Relaxed structures from a DFT study of trimethyl(pyrrolidino)silane adsorbed on Si(100)-(2×1), with one Cl on each dimer atom

They can include metastable forms and reference structures, such as a clean host or a free molecule. Learned potentials proposed many of the starting structures, and made any amorphous part.

A slab (C7Cl8H33NSi57), relaxed in r2SCAN+rVV10 with the first 32 atoms held:
106
Lattice="10.8715 0 0 0 10.8715 0 0 0 35" pbc="T T F"
H 0.805 0.805 5.004
H 6.24 0.804 5
H 1.913 1.913 5.004
H 7.35 1.914 5
H 3.523 3.523 5.004
H 8.958 3.522 5
H 4.63 4.63 5.004
H 10.068 4.632 5
H 0.804 6.24 5
H 6.241 6.241 5.004
H 7.348 7.348 5.004
H 1.914 7.35 5
H 3.522 8.958 5
H 8.959 8.959 5.004
H 4.632 10.068 5
H 10.066 10.066 5.004
Si 0 0 5.927
Si 5.436 0 5.927
Si 2.718 2.718 5.927
Si 8.154 2.718 5.927
Si 0 5.436 5.927
Si 5.436 5.436 5.927
Si 2.718 8.154 5.927
Si 8.154 8.154 5.927
Si 4.077 1.359 7.286
Si 9.513 1.359 7.286
Si 1.359 4.077 7.286
Si 6.795 4.077 7.286
Si 4.077 6.795 7.286
Si 9.513 6.795 7.286
Si 1.359 9.513 7.286
Si 6.795 9.513 7.286
Si 8.132 0.022 8.642
Si 5.458 2.697 8.644
Si 10.85 2.74 8.643
Si 8.175 5.415 8.643
Si 2.696 5.458 8.642
Si 0.022 8.132 8.644
Si 5.413 8.176 8.642
Si 2.739 10.851 8.643
Si 1.359 1.36 9.924
Si 4.077 4.078 9.923
Si 6.794 6.796 9.922
Si 9.512 9.514 9.922
Si 6.797 1.36 10.077
Si 9.513 4.077 10.077
Si 1.359 6.793 10.078
Si 4.077 9.513 10.077
Si -0.001 0.001 11.245
Si 2.718 2.72 11.245
Si 5.435 5.438 11.246
Si 8.152 8.155 11.243
Si 5.437 0.001 11.472
Si 8.156 2.718 11.476
Si 0 5.434 11.475
Si 2.718 8.153 11.473
Si 9.582 1.296 12.729
Si 4.011 1.423 12.722
Si 1.424 4.01 12.729
Si 6.73 4.144 12.726
Si 4.142 6.731 12.727
Si 9.445 6.86 12.722
Si 6.86 9.45 12.725
Si 1.294 9.578 12.722
Si 2.225 0.492 13.94
Si 0.515 2.206 13.943
Si 4.929 3.223 13.932
Si 3.22 4.935 13.94
Si 7.65 5.941 13.939
Si 5.941 7.653 13.938
Si 10.365 8.658 13.931
Si 8.658 10.37 13.938
Cl 0.029 2.695 15.885
Cl 5.42 2.731 15.873
Cl 2.731 5.432 15.879
Cl 8.149 5.443 15.875
Cl 5.45 8.161 15.876
Cl 10.848 8.159 15.87
Cl 2.728 10.851 15.872
Cl 8.171 10.861 15.879
H 5.457 0.295 17.499
H 0.309 10.811 17.59
H 2.086 8.107 17.886
H 3.071 1.794 18.126
H 4.46 9.146 18.382
C 5.478 0.206 18.589
C 0.274 0.001 18.679
H 5.295 2.395 18.801
C 1.801 8.188 18.938
H 6.5 10.847 18.895
H 0.268 1.06 18.952
C 4.471 10.025 19.034
H 10.194 10.445 19.009
N 3.186 10.727 18.982
C 3.405 1.308 19.053
H 0.835 7.691 19.065
C 4.917 1.47 19.238
H 2.535 7.633 19.527
Si 1.708 9.976 19.475
H 2.849 1.77 19.878
H 4.719 9.675 20.05
H 5.166 1.475 20.303
C 1.482 10.048 21.337
H 0.557 9.553 21.645
H 1.433 0.208 21.692
H 2.307 9.556 21.857

A slab (C7Cl8H33NSi57), relaxed in r2SCAN+rVV10 with the first 32 atoms held:
106
Lattice="10.8715 0 0 0 10.8715 0 0 0 35" pbc="T T F"
H 0.805 0.805 5.004
H 6.24 0.804 5
H 1.913 1.913 5.004
H 7.35 1.914 5
H 3.523 3.523 5.004
H 8.958 3.522 5
H 4.63 4.63 5.004
H 10.068 4.632 5
H 0.804 6.24 5
H 6.241 6.241 5.004
H 7.348 7.348 5.004
H 1.914 7.35 5
H 3.522 8.958 5
H 8.959 8.959 5.004
H 4.632 10.068 5
H 10.066 10.066 5.004
Si 0 0 5.927
Si 5.436 0 5.927
Si 2.718 2.718 5.927
Si 8.154 2.718 5.927
Si 0 5.436 5.927
Si 5.436 5.436 5.927
Si 2.718 8.154 5.927
Si 8.154 8.154 5.927
Si 4.077 1.359 7.286
Si 9.513 1.359 7.286
Si 1.359 4.077 7.286
Si 6.795 4.077 7.286
Si 4.077 6.795 7.286
Si 9.513 6.795 7.286
Si 1.359 9.513 7.286
Si 6.795 9.513 7.286
Si 8.133 0.021 8.641
Si 5.458 2.696 8.643
Si 10.851 2.739 8.643
Si 8.176 5.413 8.643
Si 2.697 5.457 8.641
Si 0.025 8.131 8.642
Si 5.415 8.175 8.643
Si 2.74 10.85 8.644
Si 1.36 1.36 9.925
Si 4.076 4.077 9.921
Si 6.796 6.794 9.923
Si 9.515 9.513 9.918
Si 6.795 1.357 10.074
Si 9.515 4.076 10.078
Si 1.363 6.794 10.077
Si 4.078 9.512 10.078
Si 10.87 0 11.243
Si 2.72 2.72 11.248
Si 5.432 5.437 11.244
Si 8.16 8.154 11.24
Si 8.155 2.713 11.47
Si 0.006 5.434 11.473
Si 2.721 8.151 11.475
Si 5.439 10.87 11.473
Si 9.578 1.292 12.727
Si 4.014 1.423 12.725
Si 1.429 4.014 12.732
Si 6.725 4.135 12.714
Si 4.148 6.732 12.733
Si 9.453 6.859 12.72
Si 6.866 9.444 12.719
Si 1.291 9.574 12.72
Si 2.212 0.5 13.928
Si 0.505 2.214 13.937
Si 4.934 3.219 13.942
Si 3.228 4.935 13.946
Si 7.654 5.927 13.916
Si 5.955 7.649 13.939
Si 10.37 8.653 13.94
Si 8.659 10.364 13.938
Cl 8.158 5.378 15.839
Cl 0.022 2.701 15.88
Cl 5.421 2.714 15.879
Cl 2.756 5.449 15.886
Cl -0.001 8.153 15.876
Cl 5.55 8.155 15.893
Cl 2.699 10.862 15.862
Cl 8.161 10.86 15.877
H 3.093 8.265 17.48
H 5.073 0 17.648
H 8.152 7.565 17.625
H 5.557 6.332 18.147
H 7.332 9.669 18.448
C 2.979 8.354 18.563
C 4.759 0.029 18.694
C 8.121 7.646 18.713
H 3.859 0.646 18.756
H 2.066 8.922 18.758
H 7.677 5.493 18.872
H 2.83 7.348 18.965
N 5.864 8.248 19.005
C 5.914 6.782 19.083
H 9.143 7.762 19.077
C 7.215 8.805 19.109
H 5.541 0.537 19.264
C 7.392 6.448 19.317
Si 4.454 9.18 19.361
H 5.285 6.388 19.891
H 7.453 9.139 20.133
H 7.599 6.393 20.39
C 4.138 9.296 21.207
H 3.253 9.9 21.425
H 3.976 8.308 21.646
H 4.985 9.753 21.724

A slab (C7Cl8H33NSi57), relaxed in r2SCAN+rVV10 with the first 32 atoms held:
106
Lattice="10.8715 0 0 0 10.8715 0 0 0 35" pbc="T T F"
H 0.805 0.805 5.004
H 6.24 0.804 5
H 1.913 1.913 5.004
H 7.35 1.914 5
H 3.523 3.523 5.004
H 8.958 3.522 5
H 4.63 4.63 5.004
H 10.068 4.632 5
H 0.804 6.24 5
H 6.241 6.241 5.004
H 7.348 7.348 5.004
H 1.914 7.35 5
H 3.522 8.958 5
H 8.959 8.959 5.004
H 4.632 10.068 5
H 10.066 10.066 5.004
Si 0 0 5.927
Si 5.436 0 5.927
Si 2.718 2.718 5.927
Si 8.154 2.718 5.927
Si 0 5.436 5.927
Si 5.436 5.436 5.927
Si 2.718 8.154 5.927
Si 8.154 8.154 5.927
Si 4.077 1.359 7.286
Si 9.513 1.359 7.286
Si 1.359 4.077 7.286
Si 6.795 4.077 7.286
Si 4.077 6.795 7.286
Si 9.513 6.795 7.286
Si 1.359 9.513 7.286
Si 6.795 9.513 7.286
Si 8.133 0.022 8.643
Si 5.457 2.697 8.643
Si 10.85 2.74 8.639
Si 8.176 5.414 8.643
Si 2.696 5.458 8.643
Si 0.021 8.133 8.645
Si 5.414 8.176 8.639
Si 2.74 10.849 8.643
Si 1.357 1.361 9.918
Si 4.076 4.078 9.923
Si 6.793 6.796 9.919
Si 9.512 9.514 9.925
Si 6.796 1.359 10.077
Si 9.517 4.077 10.075
Si 1.359 6.795 10.079
Si 4.077 9.508 10.075
Si 0 0.006 11.244
Si 2.713 2.72 11.241
Si 5.434 5.441 11.242
Si 8.148 8.154 11.244
Si 8.159 2.719 11.47
Si 0.004 5.433 11.476
Si 2.721 8.15 11.476
Si 5.436 10.867 11.469
Si 9.58 1.298 12.73
Si 4.007 1.419 12.71
Si 1.431 4.013 12.733
Si 6.735 4.146 12.712
Si 4.14 6.722 12.734
Si 9.443 6.856 12.718
Si 6.856 9.446 12.729
Si 1.298 9.582 12.719
Si 2.216 0.505 13.94
Si 0.507 2.218 13.944
Si 4.946 3.207 13.91
Si 7.649 5.939 13.939
Si 5.936 7.647 13.943
Si 10.366 8.659 13.914
Si 8.658 10.368 13.933
Si 3.234 4.918 13.956
Cl 5.503 2.644 15.812
Cl 10.864 8.16 15.845
Cl 2.711 0.014 15.878
Cl 0.029 2.721 15.886
Cl 2.781 5.358 15.919
Cl 8.146 5.444 15.876
Cl 5.43 8.133 15.881
Cl 8.186 10.841 15.882
H 2.442 8.047 17.549
H 0.026 5.709 17.55
H 3.439 2.932 17.836
H 5.068 4.57 17.886
H 9.977 6.855 18.528
H 1.345 9.01 18.543
C 10.728 6.062 18.57
C 2.105 8.226 18.573
H 1.433 3.707 18.838
C 3.597 3.286 18.856
C 4.711 4.357 18.894
H 10.297 5.237 19.143
N 2.622 5.424 19.133
H 4.415 6.533 19.055
H 2.953 8.619 19.14
C 2.34 4.013 19.365
Si 1.437 6.668 19.363
H 3.831 2.416 19.472
H 5.571 4.05 19.491
C 4.027 5.603 19.475
H 2.192 3.797 20.438
H 4.178 5.639 20.569
C 1.104 7.02 21.175
H 0.345 7.798 21.295
H 0.746 6.128 21.695
H 2.007 7.362 21.687

A slab (C7Cl8H33NSi57), relaxed in r2SCAN+rVV10 with the first 32 atoms held:
106
Lattice="10.8715 0 0 0 10.8715 0 0 0 35" pbc="T T F"
H 0.805 0.805 5.004
H 6.24 0.804 5
H 1.913 1.913 5.004
H 7.35 1.914 5
H 3.523 3.523 5.004
H 8.958 3.522 5
H 4.63 4.63 5.004
H 10.068 4.632 5
H 0.804 6.24 5
H 6.241 6.241 5.004
H 7.348 7.348 5.004
H 1.914 7.35 5
H 3.522 8.958 5
H 8.959 8.959 5.004
H 4.632 10.068 5
H 10.066 10.066 5.004
Si 0 0 5.927
Si 5.436 0 5.927
Si 2.718 2.718 5.927
Si 8.154 2.718 5.927
Si 0 5.436 5.927
Si 5.436 5.436 5.927
Si 2.718 8.154 5.927
Si 8.154 8.154 5.927
Si 4.077 1.359 7.286
Si 9.513 1.359 7.286
Si 1.359 4.077 7.286
Si 6.795 4.077 7.286
Si 4.077 6.795 7.286
Si 9.513 6.795 7.286
Si 1.359 9.513 7.286
Si 6.795 9.513 7.286
Si 8.132 0.022 8.642
Si 5.458 2.696 8.643
Si 10.85 2.74 8.642
Si 8.175 5.415 8.643
Si 2.696 5.458 8.642
Si 0.022 8.132 8.644
Si 5.414 8.176 8.643
Si 2.74 10.85 8.644
Si 1.359 1.36 9.922
Si 4.076 4.078 9.921
Si 6.794 6.796 9.923
Si 9.512 9.514 9.923
Si 6.795 1.356 10.077
Si 9.513 4.078 10.076
Si 1.363 6.796 10.078
Si 4.077 9.513 10.078
Si 0 0.001 11.245
Si 2.718 2.719 11.244
Si 5.433 5.438 11.244
Si 8.153 8.156 11.246
Si 8.154 2.717 11.47
Si 0.002 5.438 11.472
Si 2.721 8.154 11.478
Si 5.437 10.868 11.477
Si 9.578 1.296 12.724
Si 4.012 1.425 12.723
Si 1.425 4.014 12.724
Si 6.729 4.142 12.716
Si 4.148 6.731 12.733
Si 9.45 6.862 12.72
Si 6.859 9.443 12.733
Si 1.294 9.579 12.726
Si 2.216 0.505 13.937
Si 0.506 2.216 13.935
Si 4.931 3.224 13.931
Si 3.222 4.933 13.939
Si 7.666 5.923 13.934
Si 10.364 8.663 13.935
Si 8.655 10.374 13.939
Si 5.955 7.636 13.95
Cl 8.2 5.359 15.841
Cl 2.714 0.008 15.873
Cl 8.162 0.005 15.876
Cl 0.013 2.714 15.872
Cl 5.415 2.731 15.872
Cl 2.729 5.418 15.882
Cl 5.473 8.114 15.895
Cl 10.849 8.172 15.876
H 10.796 5.581 17.325
H 6.009 5.24 17.711
H 7.283 2.281 18.019
C 0.012 5.729 18.404
H 8.877 6.62 18.398
H 9.952 2.821 18.489
H 1.213 3.891 18.521
H 0.694 6.562 18.584
C 6.094 5.381 18.789
N 8.931 4.599 19.012
C 9.496 5.946 18.997
H 6.355 6.427 18.969
C 7.016 2.442 19.067
C 0.452 4.433 19.084
H 5.964 2.177 19.192
C 10.019 3.628 19.227
H 5.106 5.214 19.227
Si 7.333 4.217 19.563
H 7.605 1.746 19.67
H 9.587 6.384 20.007
H 0.865 4.655 20.071
H 9.97 3.154 20.218
C 7.193 4.369 21.428
H 6.201 4.069 21.778
H 7.359 5.398 21.757
H 7.924 3.737 21.939
